Relaxed structures from a DFT study of one Sn atom on free-standing monolayer GaSe with one Se vacancy in the upper face

They can include metastable forms and reference structures, such as a clean host or a free molecule. Learned potentials proposed many of the starting structures, and made any amorphous part.

A slab (Ga32Se31Sn), relaxed in r2SCAN+rVV10:
64
Lattice="15.0029 0 0 -7.5014 12.9929 0 0 0 19" pbc="T T F"
Se 7.47 12.977 6.698
Se 1.842 3.231 6.762
Se 5.597 3.233 6.755
Se 9.345 3.232 6.756
Se 13.101 3.233 6.763
Se -0.03 6.485 6.756
Se 3.718 6.481 6.76
Se 7.47 6.48 6.756
Se 11.222 6.481 6.76
Se -1.902 9.726 6.756
Se 1.843 9.728 6.758
Se 5.594 9.73 6.766
Se 9.349 9.732 6.763
Se -3.783 12.975 6.762
Se -0.031 12.974 6.76
Se 3.721 12.975 6.766
Ga 1.822 1.053 7.913
Ga 5.592 1.067 7.912
Ga 9.346 1.067 7.913
Ga 13.121 1.054 7.906
Ga -0.028 4.322 7.916
Ga 3.719 4.311 7.912
Ga 7.471 4.315 7.915
Ga 11.223 4.312 7.912
Ga -1.904 7.564 7.919
Ga 1.843 7.565 7.92
Ga 5.596 7.563 7.914
Ga 9.344 7.566 7.912
Ga -3.774 10.809 7.917
Ga -0.03 10.808 7.92
Ga 3.715 10.808 7.92
Ga 7.472 10.839 7.907
Ga 13.195 1.015 10.348
Ga 5.591 1.072 10.343
Ga 9.344 1.073 10.344
Ga -0.029 4.322 10.346
Ga 3.722 4.308 10.343
Ga 7.47 4.314 10.349
Ga 11.216 4.311 10.343
Ga 5.599 7.558 10.345
Ga 9.34 7.56 10.343
Ga -3.775 10.809 10.346
Ga 3.716 10.809 10.348
Ga 7.475 10.925 10.348
Ga 1.729 1 10.353
Ga -1.905 7.564 10.352
Ga 1.842 7.565 10.353
Ga -0.03 10.808 10.353
Se 1.836 3.215 11.486
Se 5.594 3.231 11.51
Se 9.346 3.232 11.511
Se 13.104 3.221 11.489
Se -0.031 6.481 11.512
Se 3.717 6.479 11.511
Se 7.47 6.48 11.51
Se 11.221 6.48 11.51
Se -1.905 9.727 11.512
Se 1.845 9.728 11.514
Se 5.606 9.741 11.489
Se 9.34 9.741 11.489
Se -3.8 12.978 11.486
Se -0.033 12.975 11.511
Se 3.736 12.979 11.489
Sn 7.464 12.974 12.302

A slab (Ga32Se31Sn), relaxed in r2SCAN+rVV10:
64
Lattice="15.0029 0 0 -7.5014 12.9929 0 0 0 19" pbc="T T F"
Sn 13.026 1.076 6.202
Se 5.555 9.639 7.67
Se -5.551 9.677 7.705
Se 7.488 6.457 7.835
Se 7.359 12.938 7.836
Se 7.438 0.031 7.918
Se 5.57 3.236 7.905
Se 9.348 3.256 7.862
Se -3.71 6.452 7.858
Se 0.02 6.492 7.891
Se 3.721 6.451 7.875
Se -1.87 9.765 7.862
Se 1.872 9.771 7.851
Se 3.629 0.011 7.978
Se 11.246 0.042 8.041
Se -1.846 3.238 7.973
Se 1.863 3.205 8.044
Ga 7.48 10.555 8.911
Ga 7.447 4.321 9.038
Ga -1.857 7.602 9.028
Ga 1.891 7.602 9.038
Ga 5.606 7.552 8.98
Ga 9.386 7.562 8.952
Ga 3.809 10.701 9.011
Ga -3.787 10.79 9.048
Ga -0.006 10.835 9.047
Ga 5.53 1.087 9.099
Ga 9.253 1.156 9.1
Ga 11.189 4.331 9.067
Ga 3.757 4.344 9.152
Ga 0.082 4.404 9.194
Ga 1.766 1.054 9.258
Ga 13.174 1.094 9.42
Ga 7.78 10.943 11.33
Ga 9.397 7.548 11.384
Ga 5.676 7.678 11.42
Ga 3.89 10.91 11.445
Ga 1.049 0.298 11.506
Ga 5.447 1.09 11.531
Ga 9.433 1.103 11.536
Ga 7.461 4.302 11.472
Ga 11.3 4.305 11.505
Ga -1.842 7.637 11.457
Ga 1.931 7.671 11.473
Ga -3.765 10.821 11.492
Ga 0.031 10.872 11.474
Ga 0.072 4.41 11.65
Ga 3.682 4.364 11.583
Ga 13.677 1.194 11.87
Se 7.511 6.499 12.55
Se 5.82 9.892 12.511
Se 7.466 0.04 12.61
Se 11.434 0.073 12.571
Se 9.379 3.275 12.64
Se -3.729 6.505 12.554
Se 0.042 6.647 12.647
Se 3.815 6.621 12.618
Se 9.42 9.629 12.608
Se -1.844 9.791 12.623
Se 1.977 9.859 12.584
Se -4.032 12.987 12.564
Se 1.872 3.282 12.688
Se 5.598 3.255 12.674
Se -1.852 3.412 12.798

A slab (Ga32Se31Sn), relaxed in r2SCAN+rVV10:
64
Lattice="15.0029 0 0 -7.5014 12.9929 0 0 0 19" pbc="T T F"
Sn 13.975 1.732 6.1
Se 0.076 0.011 7.958
Se 1.909 3.32 8.041
Se -5.616 9.734 8.048
Se 5.574 9.719 8.041
Se 3.789 0.029 8.077
Se 7.543 0.017 8.148
Se 9.4 3.226 8.116
Se 5.655 3.259 8.114
Se -3.735 6.484 8.121
Se 0.002 6.519 8.104
Se 3.753 6.508 8.115
Se 7.515 6.486 8.102
Se -1.881 9.76 8.092
Se 1.866 9.762 8.105
Se 3.813 12.99 8.183
Se -1.806 3.197 8.332
Ga 1.921 1.157 9.227
Ga 5.637 7.581 9.25
Ga 7.465 10.744 9.208
Ga -3.762 10.851 9.233
Ga 5.646 1.093 9.278
Ga 9.42 1.074 9.331
Ga 3.78 4.344 9.269
Ga 7.527 4.327 9.278
Ga 0.136 4.407 9.334
Ga 11.182 4.356 9.324
Ga -1.868 7.606 9.275
Ga 1.877 7.607 9.271
Ga 9.379 7.594 9.253
Ga -0.009 10.83 9.28
Ga 3.743 10.795 9.305
Ga 13.225 0.922 9.45
Ga 5.58 1.101 11.71
Ga 1.559 1.171 11.682
Ga 3.77 4.337 11.701
Ga 7.554 4.317 11.712
Ga -1.891 7.63 11.707
Ga 1.861 7.614 11.707
Ga 5.641 7.591 11.68
Ga 9.347 7.642 11.686
Ga -0.034 10.846 11.712
Ga 3.742 10.83 11.743
Ga -3.834 10.895 11.658
Ga 7.289 11.097 11.672
Ga 13.857 0.659 11.799
Ga 9.504 1.062 11.763
Ga 11.341 4.266 11.757
Ga 0.034 4.376 11.767
Se 9.232 9.889 12.749
Se 7.507 0.02 12.849
Se 3.569 0.074 12.766
Se -1.756 3.112 12.784
Se -3.758 6.515 12.827
Se 3.754 6.519 12.832
Se 7.513 6.501 12.841
Se -1.958 9.808 12.841
Se 3.958 12.986 12.831
Se 9.43 3.24 12.895
Se 1.906 3.298 12.9
Se 5.652 3.264 12.861
Se -0.019 6.559 12.88
Se 5.614 9.727 12.865
Se 1.839 9.767 12.877

A slab (Ga32Se31Sn), relaxed in r2SCAN+rVV10:
64
Lattice="15.0029 0 0 -7.5014 12.9929 0 0 0 19" pbc="T T F"
Sn 13.129 1.083 6.359
Se 3.805 0.007 7.727
Se 1.902 3.32 7.695
Se 5.582 9.691 7.695
Se 9.397 9.697 7.728
Se 7.565 0.005 7.823
Se 5.662 3.241 7.793
Se 9.419 3.226 7.826
Se 11.281 6.441 7.826
Se -0.013 6.489 7.799
Se 3.752 6.499 7.775
Se 7.527 6.471 7.792
Se -1.874 9.745 7.808
Se 1.876 9.761 7.796
Se -7.387 12.932 7.797
Se 11.406 0.026 8.248
Se 13.184 3.107 8.247
Ga 3.778 4.337 8.926
Ga 1.871 7.584 8.945
Ga 5.638 7.557 8.925
Ga -3.777 10.843 8.921
Ga 5.644 1.067 8.954
Ga 2.042 1.214 8.975
Ga 7.519 4.323 8.972
Ga -1.873 7.583 8.986
Ga 9.4 7.574 8.955
Ga 7.473 10.629 8.975
Ga 0 10.826 8.985
Ga 9.302 1.151 9.121
Ga 0.193 4.403 9.077
Ga 11.158 4.364 9.123
Ga 3.787 10.626 9.074
Ga 13.362 0.952 9.62
Ga 5.586 1.075 11.391
Ga 1.707 1.267 11.436
Ga 3.762 4.344 11.362
Ga 7.563 4.296 11.407
Ga -1.909 7.611 11.417
Ga 1.848 7.596 11.382
Ga 5.622 7.564 11.361
Ga 9.364 7.617 11.393
Ga -0.043 10.841 11.416
Ga -3.857 10.89 11.351
Ga 7.258 10.88 11.439
Ga 0 4.357 11.521
Ga 3.728 10.816 11.519
Ga 9.467 1.033 11.553
Ga 11.342 4.279 11.555
Ga 14.478 0.3 11.673
Se 3.625 0.062 12.488
Se -1.782 3.151 12.526
Se 5.64 3.255 12.512
Se 3.744 6.502 12.495
Se 7.503 6.482 12.514
Se -1.973 9.802 12.519
Se 9.261 9.824 12.487
Se 3.884 12.964 12.521
Se 7.46 -0.001 12.576
Se 9.402 3.234 12.641
Se 1.948 3.366 12.635
Se -3.769 6.533 12.578
Se -0.018 6.566 12.572
Se 5.56 9.623 12.634
Se 1.807 9.728 12.572

A slab (Ga32Se31Sn), relaxed in r2SCAN+rVV10:
64
Lattice="15.0029 0 0 -7.5014 12.9929 0 0 0 19" pbc="T T F"
Sn 12.99 0.037 6.1
Se 1.872 3.306 8.042
Se 5.583 9.68 8.041
Se 7.527 12.925 7.96
Se -3.736 12.988 8.049
Se 5.643 3.24 8.102
Se 9.41 3.239 8.117
Se -0.019 6.496 8.107
Se 3.743 6.489 8.115
Se 7.508 6.465 8.114
Se -1.891 9.74 8.093
Se 1.857 9.732 8.103
Se 9.37 9.698 8.079
Se 0.019 12.985 8.121
Se -1.841 3.197 8.183
Se 11.259 6.452 8.15
Se 3.831 12.96 8.331
Ga 1.931 1.156 9.209
Ga -3.776 10.824 9.235
Ga 7.46 10.751 9.229
Ga 5.615 1.073 9.254
Ga 9.321 1.13 9.324
Ga 3.755 4.321 9.25
Ga 7.518 4.31 9.278
Ga 11.283 4.297 9.334
Ga 0.025 4.354 9.306
Ga 5.63 7.547 9.269
Ga -1.881 7.585 9.282
Ga 1.854 7.564 9.271
Ga 9.378 7.557 9.28
Ga 3.754 10.673 9.332
Ga -0.019 10.807 9.276
Ga 13.317 1.081 9.45
Ga 1.536 1.13 11.673
Ga 5.558 1.076 11.687
Ga -0.005 4.336 11.745
Ga 3.749 4.311 11.681
Ga 7.541 4.292 11.712
Ga -1.908 7.599 11.714
Ga 1.84 7.574 11.707
Ga 5.631 7.559 11.701
Ga 9.338 7.61 11.712
Ga -0.052 10.815 11.707
Ga -3.851 10.864 11.66
Ga 7.266 11.06 11.685
Ga 13.857 0.661 11.797
Ga 9.478 1.037 11.757
Ga 11.335 4.229 11.765
Ga 3.729 10.774 11.765
Se 3.555 0.052 12.75
Se -1.764 3.07 12.833
Se 5.629 3.235 12.841
Se 3.734 6.482 12.832
Se -1.97 9.784 12.843
Se 9.222 9.865 12.768
Se -0.018 12.989 12.828
Se 3.93 12.957 12.783
Se 9.411 3.205 12.896
Se 1.886 3.267 12.866
Se -0.036 6.516 12.877
Se 7.501 6.465 12.861
Se 11.238 6.481 12.851
Se 1.812 9.73 12.879
Se 5.599 9.693 12.9

A slab (Ga32Se31Sn), relaxed in r2SCAN+rVV10:
64
Lattice="15.0029 0 0 -7.5014 12.9929 0 0 0 19" pbc="T T F"
Se -0.002 0.27 6.426
Se -5.582 9.724 6.832
Se 5.577 9.723 6.831
Se 3.731 0.024 6.907
Se 11.269 0.024 6.907
Se 5.62 3.265 6.94
Se 9.379 3.265 6.94
Se -1.886 3.36 6.857
Se 1.882 3.361 6.857
Se -0.002 6.58 6.914
Se -1.868 9.775 6.92
Se 1.864 9.775 6.921
Se 7.499 0.032 6.957
Se -3.764 6.536 6.955
Se 3.76 6.536 6.954
Se 7.5 6.502 7.038
Ga 1.779 1.157 7.927
Ga 13.22 1.157 7.928
Ga -0.002 4.411 8.043
Ga -3.759 10.84 8.043
Ga 3.754 10.84 8.043
Sn 7.498 11.135 8.024
Ga 5.593 1.096 8.089
Ga 9.406 1.095 8.089
Ga 7.5 4.299 8.126
Ga 3.743 4.367 8.083
Ga 11.256 4.367 8.083
Ga -1.886 7.615 8.096
Ga 1.882 7.615 8.095
Ga -0.002 10.851 8.093
Ga 5.635 7.631 8.15
Ga 9.364 7.632 8.151
Ga 7.5 9.387 10.038
Ga 1.37 1.007 10.373
Ga 13.63 1.007 10.373
Ga 5.526 1.067 10.522
Ga 9.473 1.067 10.522
Ga 3.696 4.272 10.513
Ga 11.303 4.272 10.514
Ga -0.002 4.4 10.479
Ga -1.877 7.614 10.533
Ga 1.873 7.614 10.533
Ga -3.813 10.835 10.477
Ga -0.002 10.843 10.518
Ga 3.809 10.835 10.477
Ga 7.5 4.238 10.555
Ga 5.528 7.454 10.593
Ga 9.471 7.454 10.593
Se 3.456 0.026 11.525
Se 11.543 0.026 11.525
Se -1.793 3.17 11.582
Se 1.79 3.169 11.582
Se 7.5 0.017 11.653
Se 5.577 3.211 11.703
Se 9.422 3.211 11.704
Se 7.499 6.424 11.693
Se -0.002 6.546 11.686
Se -5.602 9.712 11.74
Se 5.598 9.712 11.741
Se -1.91 9.801 11.664
Se 1.906 9.801 11.664
Se -3.656 6.418 11.754
Se 3.652 6.418 11.754
Ga 7.497 11.735 12.574

A slab (Ga32Se31Sn), relaxed in r2SCAN+rVV10:
64
Lattice="15.0029 0 0 -7.5014 12.9929 0 0 0 19" pbc="T T F"
Se -1.911 3.347 6.907
Se 1.907 3.347 6.907
Se -3.705 12.923 6.996
Se 3.701 12.922 6.994
Se -0.002 12.958 7.048
Se -0.002 0.164 7.083
Se 5.632 3.229 7.066
Se 9.367 3.229 7.066
Se -0.002 6.516 7.076
Se 3.796 6.543 7.107
Se 7.5 6.511 7.146
Se 11.203 6.543 7.106
Se -1.9 9.732 7.127
Se 1.896 9.732 7.127
Se 5.676 9.782 7.267
Se 9.323 9.782 7.266
Ga 2.027 1.225 8.133
Ga 12.971 1.225 8.132
Ga -0.002 4.303 8.144
Ga 5.623 1.041 8.2
Ga 9.376 1.04 8.2
Ga 3.747 4.335 8.19
Ga 7.5 4.304 8.239
Ga 11.253 4.335 8.19
Ga -0.002 10.817 8.247
Ga -1.884 7.561 8.259
Ga 1.88 7.561 8.259
Ga 5.641 7.565 8.347
Ga 9.358 7.565 8.347
Ga -3.735 10.845 8.318
Ga 3.73 10.846 8.318
Sn 7.5 11.089 8.696
Ga 2.018 1.037 10.545
Ga 12.983 1.035 10.543
Ga 5.642 1.015 10.636
Ga 9.359 1.015 10.636
Ga -0.002 4.225 10.589
Ga 3.719 4.254 10.623
Ga 11.281 4.254 10.623
Ga 7.499 4.265 10.666
Ga -1.875 7.514 10.683
Ga 1.871 7.514 10.683
Ga -0.002 10.785 10.676
Ga 5.613 7.457 10.774
Ga 9.386 7.457 10.773
Ga -3.744 10.805 10.766
Ga 3.739 10.805 10.766
Ga 7.501 12.934 11.126
Se 1.867 3.169 11.774
Se 5.61 3.185 11.782
Se 9.39 3.185 11.781
Se 13.132 3.168 11.773
Se -0.002 6.389 11.788
Se 3.71 6.374 11.846
Se 11.29 6.374 11.846
Se -1.85 9.68 11.849
Se 1.845 9.68 11.849
Ga 7.498 10.699 11.769
Se -0.001 12.95 11.821
Se 7.5 6.389 11.911
Se -3.693 12.978 11.864
Se 3.691 12.979 11.865
Se -5.435 9.517 12.093
Se 5.43 9.517 12.093

A slab (Ga32Se31Sn), relaxed in r2SCAN+rVV10:
64
Lattice="15.0029 0 0 -7.5014 12.9929 0 0 0 19" pbc="T T F"
Sn 7.501 10.979 6.594
Se -1.924 3.384 7.326
Se 1.92 3.384 7.326
Se -3.692 12.895 7.366
Se 3.686 12.898 7.364
Se 5.617 3.215 7.534
Se 9.381 3.215 7.534
Se 7.5 6.483 7.532
Se 3.789 6.551 7.499
Se 11.209 6.551 7.5
Se -0.002 12.933 7.513
Se -0.002 6.511 7.574
Se -1.908 9.717 7.554
Se 1.901 9.717 7.552
Se -0.002 0.224 8.173
Se 5.82 9.852 8.376
Se 9.175 9.852 8.386
Ga 5.614 1.011 8.648
Ga 9.384 1.012 8.647
Ga -0.002 4.273 8.597
Ga 3.734 4.371 8.64
Ga 11.265 4.371 8.64
Ga 2.27 1.342 8.662
Ga 12.729 1.341 8.661
Ga 7.499 4.287 8.681
Ga -1.906 7.564 8.719
Ga 1.903 7.564 8.718
Ga -0.003 10.775 8.7
Ga 5.642 7.424 8.812
Ga 9.357 7.421 8.815
Ga -3.647 10.916 8.809
Ga 3.641 10.916 8.804
Ga 7.5 12.88 10.718
Ga 7.505 10.523 10.814
Ga -0.001 4.192 11.049
Ga 2.062 1.047 11.077
Ga 5.599 0.991 11.093
Ga 9.4 0.991 11.093
Ga 12.938 1.046 11.076
Ga 3.704 4.277 11.089
Ga 7.499 4.278 11.112
Ga 11.295 4.277 11.089
Ga -1.897 7.516 11.15
Ga 1.895 7.516 11.149
Ga -0.001 10.75 11.144
Ga 5.595 7.412 11.243
Ga 9.406 7.411 11.246
Ga -3.709 10.809 11.241
Ga 3.707 10.809 11.237
Se 5.605 3.179 12.202
Se 9.394 3.179 12.202
Se -0.001 6.382 12.203
Se 5.638 9.64 12.233
Se 9.365 9.639 12.238
Se -0.002 12.94 12.238
Se 1.871 3.182 12.268
Se 13.129 3.181 12.267
Se -1.846 9.661 12.345
Se 1.846 9.661 12.343
Se 3.7 6.382 12.36
Se 7.499 6.37 12.392
Se 11.301 6.381 12.362
Se -3.691 12.96 12.406
Se 3.688 12.959 12.405

A slab (Ga32Se31Sn), relaxed in r2SCAN+rVV10:
64
Lattice="15.0029 0 0 -7.5014 12.9929 0 0 0 19" pbc="T T F"
Se 1.923 3.378 6.346
Se -7.345 12.989 6.287
Se -3.598 12.965 6.299
Se -1.831 3.232 6.526
Se 5.676 3.275 6.5
Se 0.008 6.518 6.515
Se 7.516 6.512 6.548
Se 3.787 6.571 6.502
Se -5.606 9.715 6.508
Se -1.85 9.736 6.509
Se 7.59 0.014 6.594
Se 11.314 0.019 6.634
Se 9.407 3.22 6.586
Se 11.269 6.463 6.568
Se 1.905 9.782 6.605
Se 5.596 9.799 6.587
Ga 2.075 1.163 7.42
Ga 13.33 1.031 7.595
Ga 5.638 1.086 7.628
Ga 0.056 4.333 7.64
Ga 3.779 4.38 7.604
Ga -3.726 10.873 7.598
Ga 7.545 10.908 7.572
Ga 7.529 4.34 7.702
Ga 11.298 4.288 7.708
Ga -1.859 7.585 7.691
Ga 1.886 7.582 7.689
Ga 5.649 7.615 7.703
Ga 9.396 7.573 7.707
Ga -0.008 10.83 7.721
Ga 9.438 1.085 7.813
Ga 3.749 10.874 7.823
Ga 1.815 1.273 9.822
Sn 14.253 0.645 10.01
Ga 3.788 4.394 10.04
Ga -3.837 10.896 10.032
Ga 7.306 10.881 10.043
Ga 5.501 1.087 10.058
Ga 11.282 4.219 10.137
Ga 0.04 4.319 10.086
Ga 7.52 4.335 10.133
Ga 1.83 7.547 10.116
Ga -1.907 7.582 10.119
Ga 5.617 7.591 10.134
Ga 9.352 7.589 10.139
Ga -0.087 10.82 10.147
Ga 9.341 1.056 10.254
Ga 3.643 10.854 10.27
Se 3.538 0.07 11.151
Se 13.244 2.993 11.171
Se 1.954 3.301 11.195
Se 5.612 3.258 11.221
Se 9.258 9.861 11.192
Se 7.338 0.012 11.265
Se 9.381 3.257 11.342
Se 11.253 6.446 11.27
Se -0.048 6.46 11.273
Se 3.744 6.518 11.27
Se 7.489 6.506 11.301
Se 1.755 9.666 11.305
Se -2.006 9.765 11.253
Se 5.585 9.757 11.328
Se 3.376 12.809 11.675
Ga 13.188 0.439 12.713

A slab (Ga32Se31Sn), relaxed in r2SCAN+rVV10:
64
Lattice="15.0029 0 0 -7.5014 12.9929 0 0 0 19" pbc="T T F"
Se 14.951 0.028 6.513
Se 7.451 0.013 6.643
Se 11.153 0.02 6.628
Se 13.06 3.323 6.628
Se 11.216 6.533 6.643
Se -1.855 9.732 6.633
Se -5.614 9.763 6.591
Se -3.762 12.973 6.592
Se 1.818 3.239 6.687
Se 5.553 3.279 6.663
Se 9.295 3.295 6.653
Se -0.01 6.496 6.66
Se 3.729 6.509 6.725
Se 7.438 6.543 6.663
Se 1.871 9.754 6.659
Se 5.605 9.798 6.687
Ga 1.843 1.022 7.761
Ga 5.567 1.096 7.786
Ga 9.29 1.126 7.808
Ga -0.051 4.351 7.837
Ga 7.419 4.378 7.82
Ga 11.171 4.383 7.807
Ga -1.888 7.579 7.812
Ga 1.841 7.599 7.842
Ga 9.336 7.622 7.785
Ga -3.733 10.817 7.78
Ga -0.007 10.837 7.812
Ga 3.708 10.862 7.837
Ga 7.538 10.884 7.762
Ga 3.677 4.325 7.855
Ga 5.594 7.646 7.855
Sn 13.092 1.103 8.071
Ga 1.679 0.636 10.175
Ga 5.558 1.089 10.213
Ga 9.281 1.148 10.238
Ga 11.147 4.38 10.237
Ga -1.868 7.549 10.246
Ga 9.337 7.632 10.212
Ga -3.671 10.781 10.22
Ga 0.03 10.836 10.246
Ga 7.793 11.218 10.175
Ga -0.085 4.27 10.271
Ga 3.636 4.257 10.293
Ga 7.39 4.395 10.254
Ga 1.855 7.591 10.267
Ga 5.634 7.715 10.293
Ga 3.761 10.932 10.27
Ga 13.289 0.992 10.939
Se 1.695 2.953 11.328
Se 5.792 10.049 11.328
Se 7.427 0.021 11.38
Se 5.546 3.24 11.419
Se 9.266 3.312 11.395
Se 0.005 6.455 11.41
Se 3.729 6.509 11.408
Se 11.197 6.549 11.38
Se 7.468 6.569 11.419
Se -1.816 9.71 11.4
Se -5.584 9.778 11.362
Se 1.914 9.762 11.41
Se -3.763 12.939 11.362
Se 11.049 0.046 11.476
Se 12.986 3.403 11.478
Ga -7.431 12.937 12.487

A slab (Ga32Se31Sn), relaxed in r2SCAN+rVV10:
64
Lattice="15.0029 0 0 -7.5014 12.9929 0 0 0 19" pbc="T T F"
Se 12.303 3.693 6.293
Se -7.483 12.96 7.624
Se 9.112 3.185 7.702
Se 0.054 6.56 7.734
Se -3.825 6.751 7.724
Se 3.696 12.885 7.686
Se 5.562 3.249 7.805
Se 7.46 6.52 7.779
Se 1.864 9.729 7.834
Se -5.651 9.8 7.784
Se -1.867 9.773 7.786
Se -0.037 12.971 7.818
Se 3.728 0.008 7.856
Se 1.92 3.266 7.853
Se 3.742 6.489 7.923
Se 5.617 9.754 7.868
Ga 11.065 4.431 8.297
Sn -1.551 3.052 8.392
Ga 9.392 1.028 8.902
Ga -1.823 7.605 8.921
Ga 7.516 10.898 8.946
Ga 13.089 0.616 9.021
Ga 1.793 1.058 8.951
Ga 5.611 1.098 8.984
Ga 7.392 4.363 8.954
Ga 1.853 7.604 9.028
Ga 5.637 7.592 9.017
Ga 9.287 7.67 8.953
Ga -3.753 10.812 8.967
Ga -0.005 10.817 8.987
Ga 3.709 10.815 8.997
Ga 3.767 4.306 9.057
Ga 0.318 4.61 9.142
Ga 11.424 4.203 10.891
Ga 9.472 1.028 11.333
Ga 13.43 0.649 11.431
Ga 1.671 0.927 11.413
Ga 5.623 1.091 11.413
Ga 7.506 4.358 11.366
Ga -1.797 7.568 11.355
Ga 5.679 7.611 11.447
Ga 9.335 7.623 11.365
Ga -3.74 10.797 11.394
Ga 0.016 10.81 11.422
Ga 3.754 10.843 11.437
Ga 7.543 11.139 11.395
Ga 3.777 4.263 11.492
Ga 0.218 4.407 11.528
Ga 1.861 7.578 11.471
Se -1.757 3.083 12.198
Se 9.544 3.285 12.244
Se 11.293 6.338 12.223
Se 7.544 0.013 12.527
Se -5.651 9.808 12.546
Se 5.714 9.852 12.529
Se -3.816 12.97 12.518
Se 5.703 3.231 12.615
Se 3.772 6.492 12.584
Se 7.543 6.492 12.598
Se -1.874 9.714 12.558
Se 1.891 9.752 12.609
Se 3.824 12.982 12.627
Se 1.912 3.084 12.666
Se -0.003 6.542 12.707

A slab (Ga32Se31Sn), relaxed in r2SCAN+rVV10:
64
Lattice="15.0029 0 0 -7.5014 12.9929 0 0 0 19" pbc="T T F"
Se 11.941 3.584 6.314
Sn -0.671 2.833 6.373
Se 0.068 0.026 7.594
Se 9.102 3.265 7.842
Se -0.044 6.248 7.848
Se 7.435 6.534 7.821
Se 11.152 6.641 7.798
Se -1.817 9.69 7.768
Se 1.9 9.714 7.829
Se -5.635 9.806 7.797
Se 5.635 9.791 7.824
Se -3.652 12.937 7.821
Se 0.033 12.962 7.815
Se 11.401 0.17 7.892
Se 2.042 3.224 7.942
Se 5.582 3.25 7.867
Se 3.766 6.47 7.893
Ga 11.216 4.292 8.527
Ga 1.934 0.977 8.923
Ga 13.437 1.354 8.919
Ga -1.865 7.522 8.921
Ga 7.505 10.912 8.943
Ga 5.681 1.075 9.005
Ga 9.388 1.102 8.951
Ga -0.081 3.969 9.007
Ga 1.832 7.496 8.973
Ga 5.615 7.637 9.019
Ga 9.285 7.653 8.975
Ga -3.685 10.761 8.957
Ga 0.019 10.794 8.966
Ga 3.778 10.911 8.96
Ga 3.833 4.349 9.136
Ga 7.367 4.405 9.055
Ga 11.367 4.218 11.067
Ga -1.831 7.553 11.34
Ga 1.671 0.825 11.375
Ga 13.371 0.999 11.371
Ga 5.633 1.081 11.442
Ga 9.399 1.076 11.365
Ga 0.023 4.237 11.426
Ga 1.877 7.546 11.408
Ga 9.315 7.641 11.389
Ga -3.698 10.786 11.391
Ga 0.021 10.802 11.401
Ga 3.782 10.847 11.383
Ga 7.578 11.226 11.381
Ga 3.778 4.285 11.549
Ga 7.453 4.39 11.464
Ga 5.666 7.658 11.458
Se 11.254 6.398 12.315
Se 9.46 3.298 12.376
Se 11.37 0.038 12.482
Se 1.845 3.05 12.547
Se 13.125 3.171 12.52
Se 0.008 6.426 12.538
Se 1.916 9.731 12.542
Se -5.653 9.851 12.52
Se 5.742 9.918 12.513
Se -3.795 12.951 12.53
Se 3.764 6.525 12.61
Se 7.506 6.55 12.645
Se -1.843 9.687 12.563
Se 0.038 12.972 12.57
Se 5.663 3.211 12.686

A slab (Ga32Se31Sn), relaxed in r2SCAN+rVV10:
64
Lattice="15.0029 0 0 -7.5014 12.9929 0 0 0 19" pbc="T T F"
Se -0.002 0.222 6.237
Se -1.894 3.331 6.693
Se 1.89 3.331 6.694
Se 5.629 3.223 6.812
Se 9.37 3.223 6.813
Se 3.773 6.507 6.838
Se 11.227 6.506 6.839
Se -0.002 6.563 6.763
Se -1.878 9.739 6.813
Se 1.875 9.739 6.812
Se 5.598 9.683 6.756
Se 9.402 9.681 6.755
Se -3.765 12.955 6.784
Se -0.002 12.982 6.836
Se 3.762 12.955 6.784
Se 7.5 6.475 6.943
Ga 1.759 1.107 7.706
Ga 13.24 1.107 7.707
Ga 3.746 4.329 7.929
Ga 11.254 4.329 7.929
Ga -0.002 4.386 7.854
Ga 5.59 1.053 7.963
Ga 9.408 1.053 7.963
Ga 7.499 4.268 8.01
Ga -1.888 7.576 7.971
Ga 1.885 7.576 7.97
Ga -3.771 10.786 7.96
Ga -0.002 10.807 7.976
Ga 3.768 10.787 7.96
Sn 7.502 11.081 7.981
Ga 5.641 7.595 8.078
Ga 9.359 7.594 8.078
Ga 1.391 0.943 10.143
Ga 13.606 0.945 10.145
Ga 7.5 9.497 10.136
Ga -0.002 4.393 10.287
Ga 5.517 1.015 10.394
Ga 9.482 1.015 10.393
Ga 7.499 4.216 10.439
Ga 3.762 4.26 10.362
Ga 11.238 4.26 10.362
Ga -1.881 7.574 10.409
Ga 1.877 7.574 10.409
Ga -3.855 10.747 10.396
Ga 3.851 10.747 10.396
Ga -0.002 10.792 10.4
Ga 5.529 7.462 10.515
Ga 9.469 7.461 10.515
Se -1.79 3.13 11.381
Se 1.787 3.129 11.379
Se -4.077 12.982 11.375
Se 4.072 12.983 11.376
Se -0.002 12.966 11.523
Se 5.58 3.161 11.582
Se 9.419 3.161 11.581
Se -3.651 6.356 11.626
Se 3.647 6.356 11.626
Se 7.5 6.381 11.589
Se -0.001 6.493 11.551
Se -1.903 9.754 11.55
Se 1.899 9.754 11.55
Se 5.554 9.614 11.725
Se 9.446 9.613 11.726
Ga 0.002 1.302 12.763
